Relaxed point defects in Hf2SeSO2 (P4mm)

Each is one defect in a periodic cell, named by the atoms that it adds and removes. Nearby atoms may have rearranged, and its site needn't be the most stable one. Unless it was free, the lattice is the bulk crystal's, which may come from another functional.

One interstitial H atom (HHf16O16S8Se8, charge +1), loosely relaxed in r2SCAN+rVV10:
49
Lattice="0 7.1809 -6.5163 7.1809 0 -6.5163 -7.1809 0 -6.5163" pbc="T T T"
S -0.063 7.178 -15.506
S 0.004 3.581 -15.378
S 3.556 7.178 -15.389
H 1.284 7.176 -15.322
Hf -1.81 5.342 -14.22
Hf 1.837 5.291 -14.189
O -1.768 7.179 -13.056
O -0.002 1.792 -13.021
O -1.796 3.582 -13.008
O 1.805 3.56 -12.996
O -3.584 5.386 -13.014
O 0.011 5.374 -13.039
O 3.594 5.372 -13.003
O -5.381 7.18 -13.017
Hf -0.007 0 -11.839
Hf -3.584 3.601 -11.763
Hf -0.003 3.584 -11.775
Hf 3.597 3.58 -11.759
Hf -3.581 7.179 -11.798
Hf 0.006 7.18 -11.807
Se -1.809 1.801 -10.573
Se 1.792 1.809 -10.573
Se -5.386 5.37 -10.573
Se -1.793 5.395 -10.574
Se 1.793 5.39 -10.58
Se 5.374 5.383 -10.573
S -3.581 0.001 -8.863
S -3.586 3.583 -8.854
S -0.001 3.6 -8.859
S 3.593 3.593 -8.863
Hf -5.383 1.778 -7.739
Hf -1.813 1.839 -7.701
Hf 5.391 1.796 -7.736
Hf 1.831 1.884 -7.672
Hf -1.789 5.383 -7.732
Hf 1.797 5.4 -7.742
O 1.779 -0.001 -6.546
O 5.371 0.001 -6.514
O -3.583 1.791 -6.492
O 0.009 1.804 -6.521
O 3.593 1.808 -6.493
O -1.796 3.598 -6.486
O 1.804 3.619 -6.485
O -0.002 5.388 -6.505
Hf 3.581 0 -5.278
Hf -0.003 3.597 -5.259
Se -1.793 1.784 -4.058
Se 1.795 1.793 -4.066
S 0.001 0 -2.344

One interstitial H atom (HHf16O16S8Se8, charge -1), loosely relaxed in r2SCAN+rVV10:
49
Lattice="0 7.1809 -6.5163 7.1809 0 -6.5163 -7.1809 0 -6.5163" pbc="T T T"
Hf -0.02 7.18 -18.306
S 0.01 3.607 -15.382
S -0.324 7.176 -15.411
Hf -1.817 5.39 -14.279
Hf 1.799 5.518 -14.318
O 0.003 1.788 -13.016
O -1.795 3.59 -13.033
O 1.794 3.578 -13.012
O -3.594 5.391 -13.017
O 0.007 5.397 -13.036
O 3.588 5.396 -13.04
O -5.386 7.18 -13.013
O 5.397 7.18 -13.012
Hf -3.602 3.586 -11.83
Hf 0.01 3.596 -11.83
Hf 3.578 3.594 -11.829
Se 1.798 1.738 -10.561
Se -1.832 1.827 -10.603
Se 5.346 5.35 -10.603
Se -5.39 5.444 -10.56
Se -1.761 5.355 -10.602
Se 1.796 5.371 -10.584
S -3.642 -0.001 -8.869
S 3.913 0.004 -8.894
S -3.605 3.609 -8.869
S 0.015 3.569 -8.869
S 3.58 3.571 -8.865
H 1.794 0 -8.614
Hf 1.794 1.661 -7.802
Hf -1.824 1.79 -7.763
Hf 5.408 1.789 -7.762
Hf -1.766 5.389 -7.763
Hf -5.392 1.8 -7.736
Hf 1.801 5.378 -7.736
O -1.807 0 -6.496
O 1.796 -0.001 -6.46
O -3.596 1.787 -6.503
O 0.003 1.784 -6.524
O 3.584 1.783 -6.518
O -1.795 3.589 -6.523
O 1.796 3.602 -6.494
O 0.004 5.391 -6.503
Hf -3.572 0 -5.273
Hf -0.009 0 -5.283
Hf 3.598 -0.001 -5.281
Hf 0.012 3.587 -5.312
Se -1.758 1.831 -4.086
Se 1.792 1.811 -4.068
S 0.051 0 -2.351

One interstitial H atom (HHf36O36S18Se18, atomic moments summing to 0.6 μB), relaxed in r2SCAN+rVV10:
109
Lattice="0 10.7714 -6.5163 10.7714 0 -6.5163 -10.7714 0 -6.5163" pbc="T T T"
Se -1.813 8.968 -17.086
Se 1.795 8.992 -17.075
S -0.001 7.178 -15.368
Hf -1.794 5.385 -14.24
Hf 1.796 5.383 -14.238
Hf -5.388 8.976 -14.244
Hf -1.811 8.972 -14.245
Hf 1.796 8.975 -14.233
Hf 5.402 8.972 -14.245
O 0 1.796 -13.005
O -1.794 3.591 -13.008
O 1.796 3.586 -13.004
O -3.591 5.386 -13.009
O 0.001 5.383 -13.006
O 3.59 5.383 -13.006
O -5.387 7.18 -13.009
O -1.793 7.179 -13.007
O 1.796 7.173 -13
O 5.384 7.178 -13.007
O -7.181 8.976 -13.006
O -3.593 8.974 -13.009
O 0.001 8.977 -13.014
O 3.589 8.977 -13.014
O 7.183 8.974 -13.009
Hf -0.009 0 -11.796
Hf -3.594 3.595 -11.787
Hf -0.001 3.592 -11.783
Hf 3.592 3.591 -11.783
Hf -7.179 7.181 -11.784
Hf -3.587 7.177 -11.787
Hf 0.002 7.178 -11.783
Hf 3.589 7.177 -11.784
Hf 7.178 7.177 -11.787
Se -5.391 1.8 -10.569
Se -1.813 1.804 -10.57
Se 1.796 1.781 -10.558
Se 5.403 1.804 -10.572
Se -8.975 5.389 -10.564
Se -5.387 5.387 -10.567
Se -1.795 5.385 -10.566
Se 1.796 5.382 -10.564
Se 5.386 5.384 -10.567
Se 8.977 5.387 -10.566
Se -5.368 8.968 -10.572
Se -1.79 8.974 -10.568
Se 1.795 8.976 -10.566
Se 5.38 8.972 -10.569
S -3.616 0 -8.853
S -0.145 0 -8.889
S 3.734 0 -8.889
S -7.182 3.59 -8.851
S -3.596 3.595 -8.851
S -0.001 3.593 -8.851
S 3.592 3.592 -8.852
S 7.186 3.594 -8.851
S -7.18 7.179 -8.852
S -3.585 7.176 -8.851
S 0.001 7.18 -8.851
S 3.589 7.18 -8.851
S 7.176 7.176 -8.851
H 1.795 0.001 -8.754
Hf -8.976 1.795 -7.725
Hf -5.388 1.796 -7.728
Hf -1.811 1.8 -7.729
Hf 1.795 1.797 -7.716
Hf 5.402 1.8 -7.729
Hf 8.979 1.796 -7.727
Hf -5.387 5.385 -7.724
Hf -1.794 5.387 -7.723
Hf 1.795 5.389 -7.722
Hf 5.384 5.387 -7.724
Hf -1.793 8.976 -7.727
Hf 1.795 8.977 -7.726
O -8.976 0 -6.491
O -5.383 0 -6.493
O -1.795 0 -6.494
O 1.795 0 -6.49
O 5.386 0 -6.494
O 8.974 0 -6.491
O -7.181 1.796 -6.49
O -3.593 1.798 -6.493
O 0.001 1.795 -6.498
O 3.589 1.795 -6.498
O 7.183 1.798 -6.493
O -5.386 3.591 -6.493
O -1.793 3.593 -6.491
O 1.795 3.598 -6.484
O 5.384 3.593 -6.491
O -3.591 5.386 -6.492
O 0 5.389 -6.49
O 3.59 5.389 -6.49
O -1.794 7.18 -6.492
O 1.795 7.185 -6.487
O 0 8.976 -6.489
Hf -7.172 0 -5.281
Hf -3.583 0 -5.273
Hf -0.002 0 -5.268
Hf 3.592 0 -5.268
Hf 7.174 0 -5.272
Hf -3.587 3.595 -5.271
Hf 0.002 3.594 -5.267
Hf 3.589 3.594 -5.268
Hf -0.001 7.18 -5.267
Se -1.79 1.798 -4.051
Se 1.795 1.796 -4.05
S -3.567 0 -2.336
S 0.002 0 -2.333
S 3.589 -0.001 -2.334
S 0.001 3.59 -2.334
